Relaxed surfaces of Si2FeCo (Fm-3m)

Miller indices refer to the conventional cell with roughly a = 5.5 Å. A slab's termination, or an adsorbate's site, needn't be the most stable one. Unless it was free, the lattice is the bulk crystal's, which may come from another functional.

A (310) slab (9 Co, 9 Fe and 18 Si atoms, net moment 9.8 μB), relaxed in RPBE:
36
Lattice="5.5862 0 0 0 8.8326 0 0 0 21.2061" pbc="T T F"
Si 1.378 1.783 7.065
Si 4.208 1.783 7.065
Fe 2.793 6.307 7.118
Co 0 6.084 7.261
Si 1.395 4.366 7.759
Si 4.191 4.366 7.759
Fe 0 0.097 8.015
Co 2.793 0.111 8.045
Fe 2.793 2.776 8.828
Si 1.376 7.118 8.781
Si 4.21 7.118 8.781
Co 0 2.741 8.903
Si 1.393 0.917 9.7
Si 4.193 0.917 9.7
Fe 0 5.319 9.786
Co 2.793 5.318 9.777
Si 1.404 3.533 10.603
Si 4.182 3.533 10.603
Co 0 7.949 10.603
Fe 2.793 7.949 10.603
Fe 0 1.747 11.42
Co 2.793 1.748 11.429
Si 1.393 6.149 11.506
Si 4.193 6.149 11.506
Co 0 4.325 12.303
Fe 2.793 4.29 12.378
Si 1.376 8.781 12.425
Si 4.21 8.781 12.425
Fe 0 6.969 13.191
Co 2.793 6.955 13.161
Si 1.395 2.7 13.448
Si 4.191 2.7 13.448
Co 0 0.982 13.946
Fe 2.793 0.759 14.088
Si 1.378 5.283 14.141
Si 4.208 5.283 14.141

A (310) slab with H added as an adsorbate (9 Co, 9 Fe, 1 H and 18 Si atoms, net moment 9 μB), relaxed in RPBE with the first 20 atoms held:
37
Lattice="5.5862 0 0 0 8.8326 0 0 0 21.2061" pbc="T T F"
Si 1.378 1.783 5.815
Si 4.208 1.783 5.815
Fe 2.793 6.307 5.868
Co 0 6.084 6.011
Si 1.395 4.366 6.509
Si 4.191 4.366 6.509
Fe 0 0.097 6.765
Co 2.793 0.111 6.795
Si 1.376 7.118 7.531
Si 4.21 7.118 7.531
Fe 2.793 2.776 7.578
Co 0 2.741 7.653
Si 1.393 0.917 8.45
Si 4.193 0.917 8.45
Fe 0 5.319 8.536
Co 2.793 5.318 8.527
Si 1.404 3.533 9.353
Si 4.182 3.533 9.353
Co 0 7.949 9.353
Fe 2.793 7.949 9.353
Co 2.789 1.749 10.173
Fe 5.584 1.751 10.168
Si 1.396 6.134 10.246
Si 4.197 6.161 10.215
Co 5.565 4.321 11.116
Fe 2.805 4.291 11.158
Si 1.376 8.773 11.171
Si 4.226 8.78 11.181
Fe 0 6.944 11.901
Co 2.814 6.955 11.884
Si 4.169 2.59 12.065
Si 1.418 2.705 12.237
Co 0.033 0.972 12.702
Fe 2.791 0.721 12.845
Si 1.403 5.339 12.887
Si 4.19 5.342 12.878
H 4.182 4.762 14.265
